Relaxed structures from a DFT study of a vacancy of Ge next to a vacancy of O in GeO2 (P3121)

They can include metastable forms and reference structures, such as a clean host or a free molecule. Learned potentials proposed many of the starting structures, and made any amorphous part.

A periodic cell (Ge41O83, charge +1, net moment 1 μB), relaxed in HSE06:
124
Lattice="-2.533 4.3873 -11.3955 12.6649 -4.3873 0 -10.1319 -8.7745 0" pbc="T T T"
Ge 1.274 -6.383 -11.352
Ge -6.238 -1.991 -11.351
O 8.263 -0.493 -11.042
O -9.538 -4.866 -10.856
O -6.895 -0.461 -10.86
O 3.284 -0.464 -10.897
O -4.323 -4.812 -10.846
O 0.852 -4.794 -10.845
O -1.763 -0.415 -10.842
O -1.314 -3.095 -10.053
O -3.812 1.34 -10.054
O -3.756 -7.439 -10.036
O 3.823 -3.058 -10.02
O -6.278 -3.033 -9.957
O 1.263 1.328 -10.048
O 1.098 -7.468 -9.812
Ge 7.397 -0.005 -9.614
Ge -5.267 -4.354 -9.452
Ge -0.172 -4.265 -9.517
Ge 4.854 -4.344 -9.47
Ge 2.291 0.013 -9.545
Ge -2.769 0.065 -9.495
Ge -10.326 -4.43 -9.389
O -1.014 -5.719 -9.016
O -3.751 -1.275 -8.992
O 1.262 -1.271 -8.984
O -6.299 -5.656 -8.935
O 3.853 -5.635 -8.865
O 6.372 -1.218 -8.939
O -11.445 -5.584 -8.78
Ge -0.267 -7.174 -8.485
O -1.469 -8.393 -8.45
O -9.269 -3.882 -8.154
O 0.801 -3.852 -8.15
O 5.89 -3.873 -8.152
O 3.262 0.465 -8.178
O -4.225 -3.909 -8.134
O -1.815 0.535 -8.113
Ge -6.207 -6.802 -7.622
Ge -3.596 -2.366 -7.644
Ge 1.412 -2.315 -7.598
Ge 6.484 -2.335 -7.606
Ge 4.029 -6.753 -7.546
Ge -1.226 2.029 -7.457
O -4.507 -7.013 -7.17
O 0.656 -7.219 -7.054
O -1.949 -2.578 -7.127
O 3.046 -2.591 -7.095
O -7.02 -2.687 -7.035
O 8.112 -2.528 -7.043
O 0.428 1.785 -6.986
O -4.473 -1.756 -6.272
O -7.079 -6.259 -6.217
O 3.107 -6.18 -6.183
O 5.581 -1.768 -6.234
O 0.528 -1.696 -6.23
O 0.422 -10.475 -6.113
Ge -8.713 -6.439 -5.657
Ge 1.462 -6.449 -5.695
Ge -6.012 -2.284 -5.664
Ge 3.96 -2.078 -5.704
Ge -1.117 -1.962 -5.722
Ge 8.89 -1.904 -5.609
O 0.732 -4.941 -5.259
O -1.784 -0.453 -5.166
O 3.386 -9.277 -5.095
O -1.933 -9.152 -5.116
O 3.358 -0.575 -5.078
O 6.03 -5.278 -4.851
O -5.81 -3.77 -4.79
O 3.899 -3.325 -4.499
O -3.855 -6.061 -4.359
O -1.215 -3.113 -4.417
O -8.8 -7.536 -4.307
O 1.329 -7.53 -4.343
O 8.815 -3.078 -4.316
O -4.264 -7.44 -4.245
Ge -0.201 -4.414 -3.874
Ge 2.34 -8.828 -3.777
Ge -2.968 -8.626 -3.799
Ge 4.897 -4.54 -3.764
Ge 9.84 -4.404 -3.834
Ge 2.316 -0.091 -3.779
Ge -5.078 -4.898 -3.699
O 1.316 -10.134 -3.263
O -1.223 -5.693 -3.321
O 8.857 -5.747 -3.315
O 1.242 -1.366 -3.293
O 6.22 -1.224 -3.272
O 3.776 -5.739 -3.19
O -6.419 -5.765 -3.005
O -1.939 -8.196 -2.462
O 0.793 -3.985 -2.507
O 10.825 -3.954 -2.46
O 3.263 -8.372 -2.371
O -4.231 -4.039 -2.448
O 5.79 -3.882 -2.423
O -6.895 -8.468 -2.345
Ge -3.709 -2.46 -1.964
Ge 1.299 -11.208 -1.899
Ge -1.222 -6.711 -1.918
Ge 1.343 -2.443 -1.93
Ge 6.356 -2.318 -1.921
Ge 3.864 -6.829 -1.839
Ge -6.286 -6.961 -1.748
O -2.066 -2.7 -1.436
O 2.976 -2.652 -1.376
O 7.987 -2.557 -1.357
O 5.514 -7.052 -1.342
O 0.396 -6.998 -1.34
O 2.898 -11.496 -1.223
O -4.637 -7.115 -1.238
O -4.673 -10.461 -0.556
O 0.416 -10.523 -0.567
O 8.064 -6.208 -0.604
O -2.111 -6.062 -0.568
O 0.448 -1.819 -0.572
O 2.963 -6.198 -0.492
O -7.184 -6.441 -0.327
Ge -1.205 -2.042 -0.084
Ge -1.221 -10.736 -0.011
Ge 1.304 -6.358 -0.003
Ge 6.439 -6.396 -0.017
Ge 3.839 -1.992 -0.024

A periodic cell (Ge41O83, charge +1, net moment 1 μB), relaxed in DD-r2SCAN (33.9% exact exchange):
124
Lattice="-2.4979 4.3265 -11.2657 12.4895 -4.3265 0 -9.9916 -8.653 0" pbc="T T T"
Ge 1.28 -6.284 -11.221
Ge -6.129 -1.947 -11.227
O 8.154 -0.454 -10.923
O 3.259 -0.434 -10.78
O -9.38 -4.777 -10.746
O -4.257 -4.724 -10.726
O 0.836 -4.717 -10.72
O -6.796 -0.437 -10.748
O -1.726 -0.379 -10.736
O -3.701 -7.314 -9.903
O -1.292 -3.025 -9.932
O 3.78 -2.991 -9.9
O 1.266 1.332 -9.924
O -3.746 1.357 -9.937
O -6.193 -2.975 -9.842
O 1.096 -7.357 -9.7
Ge 7.293 0 -9.499
Ge 4.786 -4.28 -9.364
Ge -0.177 -4.198 -9.401
Ge 2.275 0.021 -9.434
Ge -2.719 0.085 -9.395
Ge -10.165 -4.362 -9.292
Ge -5.193 -4.284 -9.34
O -1.003 -5.646 -8.917
O -3.682 -1.253 -8.909
O 1.267 -1.262 -8.886
O -6.195 -5.584 -8.82
O 3.799 -5.563 -8.77
O 6.29 -1.218 -8.844
O -11.264 -5.515 -8.69
O -1.434 -8.295 -8.35
Ge -0.251 -7.08 -8.385
O -9.126 -3.835 -8.055
O 0.8 -3.809 -8.051
O 5.824 -3.84 -8.059
O 3.245 0.449 -8.077
O -4.154 -3.846 -8.037
O -1.765 0.522 -8.022
Ge -3.507 -2.323 -7.57
Ge -6.071 -6.721 -7.524
Ge 4.003 -6.664 -7.461
Ge 1.43 -2.294 -7.513
Ge 6.429 -2.321 -7.523
Ge -1.166 1.995 -7.375
O -4.376 -6.957 -7.114
O -1.874 -2.524 -7.062
O 0.68 -7.09 -6.98
O -6.878 -2.641 -6.972
O 3.051 -2.565 -7.021
O 8.049 -2.492 -6.981
O 0.477 1.771 -6.915
O 5.553 -1.762 -6.15
O -4.361 -1.707 -6.205
O 0.57 -1.667 -6.153
O -6.915 -6.179 -6.122
O 3.103 -6.094 -6.101
O 0.463 -10.324 -6.041
Ge -1.064 -1.913 -5.661
Ge -8.546 -6.335 -5.589
Ge 1.471 -6.343 -5.621
Ge -5.889 -2.227 -5.611
Ge 3.939 -2.042 -5.636
Ge 8.803 -1.867 -5.554
O 0.748 -4.851 -5.185
O -1.889 -9.014 -5.072
O -1.738 -0.424 -5.114
O 3.364 -9.134 -5.037
O 3.325 -0.555 -5.033
O 5.947 -5.183 -4.821
O -5.693 -3.685 -4.725
O -3.834 -5.999 -4.389
O 3.854 -3.258 -4.424
O -1.188 -3.049 -4.367
O -8.663 -7.422 -4.254
O 1.321 -7.42 -4.288
O 8.704 -3.025 -4.271
O -4.219 -7.358 -4.176
Ge -2.922 -8.519 -3.769
Ge -0.198 -4.347 -3.823
Ge 9.706 -4.348 -3.796
Ge 2.313 -8.715 -3.732
Ge -4.997 -4.842 -3.674
Ge 4.831 -4.483 -3.72
Ge 2.294 -0.095 -3.739
O -1.207 -5.624 -3.293
O -3.747 -1.365 -3.296
O 1.241 -1.37 -3.265
O 1.307 -10.016 -3.231
O 3.735 -5.688 -3.162
O 6.15 -1.234 -3.248
O -6.322 -5.702 -2.984
O 0.776 -3.942 -2.455
O -1.906 -8.099 -2.438
O -4.139 -4.019 -2.427
O 5.724 -3.854 -2.385
O 10.676 -3.92 -2.424
O -6.787 -8.369 -2.313
O 3.223 -8.281 -2.329
Ge -3.629 -2.45 -1.954
Ge 1.303 -11.073 -1.873
Ge -1.184 -6.634 -1.903
Ge 1.349 -2.419 -1.901
Ge 6.3 -2.306 -1.902
Ge 3.833 -6.755 -1.814
Ge -6.178 -6.876 -1.729
O -1.998 -2.655 -1.431
O 2.969 -2.623 -1.36
O 5.472 -6.954 -1.333
O 0.424 -6.899 -1.337
O 7.917 -2.526 -1.344
O 2.89 -11.344 -1.213
O -4.539 -7.008 -1.238
O -4.566 -10.315 -0.55
O 7.99 -6.13 -0.603
O -2.046 -5.98 -0.558
O 0.476 -1.77 -0.56
O 0.446 -10.381 -0.548
O 2.955 -6.11 -0.48
O -7.054 -6.339 -0.323
Ge -1.165 -1.981 -0.089
Ge -1.18 -10.571 -0.005
Ge 6.379 -6.289 -0.021
Ge 1.307 -6.249 -0.008
Ge 3.818 -1.949 -0.026

A periodic cell (Ge41O83, charge +1, net moment 1 μB), relaxed in r2SCAN:
124
Lattice="-2.4937 4.3191 -11.3492 12.4683 -4.3191 0 -9.9746 -8.6383 0" pbc="T T T"
Ge 1.283 -6.265 -11.317
Ge -3.668 -6.23 -11.339
Ge -6.106 -1.946 -11.305
O 8.135 -0.427 -11.019
O -6.782 -0.403 -10.862
O 3.292 -0.395 -10.873
O -9.344 -4.741 -10.846
O -4.255 -4.685 -10.808
O 0.832 -4.676 -10.821
O -1.713 -0.333 -10.847
O -1.307 -2.984 -9.988
O 3.742 -2.972 -9.953
O 1.265 1.343 -9.956
O -3.777 1.363 -9.995
O -3.745 -7.304 -9.948
O -6.214 -2.949 -9.881
O 1.086 -7.345 -9.773
Ge 7.26 -0.017 -9.565
Ge -0.181 -4.183 -9.466
Ge 2.314 0.028 -9.48
Ge -2.722 0.077 -9.471
Ge -10.144 -4.377 -9.361
Ge -5.206 -4.285 -9.39
Ge 4.766 -4.285 -9.443
O -1.057 -5.626 -8.975
O -3.71 -1.278 -9.006
O 1.267 -1.265 -8.956
O -6.251 -5.581 -8.883
O 3.741 -5.581 -8.877
O 6.221 -1.238 -8.913
O -1.293 3.08 -8.798
O -1.455 -8.313 -8.374
Ge -0.274 -7.067 -8.438
O -9.112 -3.882 -8.074
O -4.156 -3.882 -8.054
O 5.816 -3.894 -8.1
O 0.819 -3.842 -8.092
O 3.302 0.416 -8.095
O -1.762 0.458 -8.058
Ge -3.496 -2.33 -7.631
Ge 1.446 -2.299 -7.561
Ge 6.412 -2.346 -7.571
Ge -6.028 -6.694 -7.539
Ge 3.984 -6.656 -7.525
Ge -1.155 1.964 -7.435
O -4.329 -6.894 -7.103
O -6.845 -2.63 -7.061
O 3.088 -2.592 -7.077
O -1.837 -2.545 -7.138
O 8.067 -2.51 -7.063
O 0.67 -7.127 -7.017
O 0.513 1.727 -6.99
O -4.315 -1.688 -6.227
O 0.603 -1.657 -6.169
O 0.498 -10.297 -6.073
O -6.883 -6.118 -6.125
O 3.106 -6.046 -6.14
O 5.583 -1.776 -6.147
Ge 1.454 -6.32 -5.663
Ge -5.894 -2.157 -5.667
Ge 3.933 -2.019 -5.657
Ge -1.061 -1.906 -5.702
Ge -8.54 -6.312 -5.625
Ge 8.794 -1.859 -5.607
O 0.71 -4.805 -5.254
O -1.867 -8.949 -5.152
O -1.727 -0.383 -5.173
O 3.323 -9.079 -5.103
O 3.311 -0.491 -5.107
O 5.927 -5.03 -4.963
O -3.977 -6.013 -4.669
O -5.811 -3.583 -4.678
O 3.78 -3.194 -4.379
O -1.247 -3.03 -4.373
O -8.696 -7.383 -4.251
O 1.275 -7.369 -4.284
O 8.65 -3.002 -4.286
O -4.247 -7.339 -4.106
Ge 2.282 -8.692 -3.754
Ge -2.888 -8.503 -3.797
Ge -5.028 -4.815 -3.752
Ge 4.816 -4.447 -3.757
Ge -0.232 -4.344 -3.845
Ge 9.68 -4.339 -3.826
Ge 2.278 -0.087 -3.765
O 1.239 -9.999 -3.263
O -1.268 -5.645 -3.341
O -3.781 -1.379 -3.348
O 1.219 -1.392 -3.308
O 6.125 -1.24 -3.293
O 3.74 -5.718 -3.242
O -6.347 -5.684 -3.015
O -4.063 -4.085 -2.489
O 0.766 -3.981 -2.454
O -1.851 -8.157 -2.428
O 10.656 -3.95 -2.42
O 5.737 -3.885 -2.384
O -6.77 -8.387 -2.313
O 3.215 -8.304 -2.325
Ge -3.607 -2.477 -1.992
Ge 1.296 -11.058 -1.88
Ge -1.162 -6.643 -1.913
Ge 1.356 -2.432 -1.912
Ge 6.31 -2.307 -1.918
Ge 3.849 -6.753 -1.842
Ge -6.153 -6.865 -1.746
O -1.949 -2.677 -1.478
O 5.512 -6.967 -1.374
O 0.48 -6.902 -1.38
O 2.998 -2.666 -1.375
O 7.954 -2.54 -1.379
O 2.922 -11.345 -1.261
O -4.494 -7.031 -1.259
O 8.027 -6.14 -0.594
O 0.486 -10.356 -0.501
O -4.514 -10.285 -0.532
O 3.004 -6.061 -0.48
O -1.997 -5.966 -0.535
O 0.509 -1.748 -0.543
O -7.007 -6.293 -0.312
Ge -1.159 -1.978 -0.095
Ge 6.386 -6.278 -0.024
Ge 1.331 -6.219 -0.019
Ge 3.831 -1.955 -0.019

A periodic cell (Ge41O83, charge +1, net moment 1 μB), relaxed in HSEsol:
124
Lattice="-2.4967 4.3243 -11.2902 12.4833 -4.3243 0 -9.9866 -8.6487 0" pbc="T T T"
Ge 1.281 -6.278 -11.251
Ge -6.123 -1.941 -11.254
O 8.152 -0.439 -10.951
O -9.373 -4.764 -10.778
O -4.257 -4.707 -10.758
O 0.843 -4.699 -10.755
O -6.792 -0.418 -10.787
O -1.72 -0.362 -10.77
O 3.257 -0.421 -10.815
O -3.716 -7.305 -9.907
O -6.201 -2.96 -9.853
O -1.297 -3.013 -9.945
O 3.767 -2.981 -9.907
O 1.245 1.332 -9.936
O -3.757 1.36 -9.947
O 1.097 -7.352 -9.722
Ge 2.269 0.017 -9.455
Ge 7.288 0 -9.513
Ge -5.198 -4.28 -9.361
Ge 4.785 -4.278 -9.386
Ge -0.171 -4.193 -9.421
Ge -2.717 0.082 -9.415
Ge -10.156 -4.366 -9.308
O -6.224 -5.581 -8.861
O -1.017 -5.64 -8.938
O -3.692 -1.263 -8.94
O 1.251 -1.274 -8.916
O 6.268 -1.222 -8.866
O 3.784 -5.568 -8.805
O -11.274 -5.521 -8.718
Ge -0.251 -7.075 -8.401
O -1.438 -8.297 -8.347
O -9.112 -3.854 -8.057
O 5.826 -3.856 -8.065
O 0.81 -3.826 -8.056
O 3.236 0.434 -8.084
O -4.155 -3.864 -8.043
O -1.764 0.501 -8.026
Ge -3.503 -2.33 -7.588
Ge -6.074 -6.713 -7.55
Ge 4.004 -6.66 -7.48
Ge 1.433 -2.296 -7.527
Ge 6.426 -2.324 -7.535
Ge -1.167 1.99 -7.388
O -4.369 -6.932 -7.159
O -1.858 -2.538 -7.092
O 0.692 -7.112 -6.993
O -6.858 -2.64 -7.003
O 3.066 -2.57 -7.046
O 8.059 -2.494 -7.006
O 0.488 1.758 -6.943
O -4.338 -1.709 -6.202
O 0.582 -1.664 -6.153
O -6.902 -6.162 -6.129
O 3.115 -6.078 -6.108
O 5.565 -1.763 -6.143
O 0.475 -10.315 -6.038
Ge -1.065 -1.917 -5.674
Ge -8.542 -6.331 -5.602
Ge 1.474 -6.34 -5.634
Ge -5.887 -2.211 -5.623
Ge 3.937 -2.038 -5.642
Ge 8.798 -1.864 -5.563
O 0.741 -4.838 -5.213
O 3.358 -9.116 -5.06
O -1.881 -8.992 -5.088
O 3.325 -0.533 -5.058
O -1.734 -0.413 -5.136
O 5.951 -5.129 -4.869
O -5.738 -3.662 -4.704
O -3.853 -5.993 -4.44
O 3.824 -3.244 -4.41
O -1.209 -3.049 -4.367
O -8.672 -7.409 -4.25
O 1.311 -7.405 -4.282
O 8.684 -3.02 -4.268
O -4.225 -7.349 -4.171
Ge -2.914 -8.512 -3.768
Ge -0.204 -4.351 -3.833
Ge 9.701 -4.348 -3.804
Ge 2.31 -8.711 -3.739
Ge -5.004 -4.834 -3.682
Ge 4.829 -4.474 -3.733
Ge 2.291 -0.095 -3.747
O -1.223 -5.639 -3.316
O -3.761 -1.37 -3.314
O 1.227 -1.377 -3.285
O 6.136 -1.238 -3.263
O 1.285 -10.013 -3.246
O 3.738 -5.704 -3.194
O -6.337 -5.701 -2.996
O 0.771 -3.958 -2.452
O -1.894 -8.118 -2.42
O -4.128 -4.033 -2.42
O 5.725 -3.867 -2.379
O 10.672 -3.934 -2.419
O -6.783 -8.383 -2.307
O 3.222 -8.294 -2.321
Ge -3.626 -2.448 -1.957
Ge 1.299 -11.068 -1.876
Ge -1.177 -6.633 -1.904
Ge 1.346 -2.421 -1.907
Ge 6.298 -2.307 -1.905
Ge 3.839 -6.755 -1.823
Ge -6.172 -6.876 -1.735
O 0.443 -6.902 -1.352
O -1.983 -2.658 -1.445
O 2.977 -2.635 -1.377
O 7.927 -2.535 -1.356
O -4.521 -7.013 -1.254
O 5.487 -6.964 -1.347
O 2.902 -11.347 -1.231
O 8.001 -6.117 -0.59
O 0.488 -1.763 -0.55
O 0.458 -10.372 -0.531
O -4.553 -10.306 -0.539
O 2.972 -6.092 -0.478
O -2.029 -5.965 -0.548
O -7.036 -6.33 -0.313
Ge -1.164 -1.979 -0.086
Ge -1.181 -10.566 -0.001
Ge 6.377 -6.286 -0.02
Ge 1.315 -6.241 -0.01
Ge 3.814 -1.953 -0.028
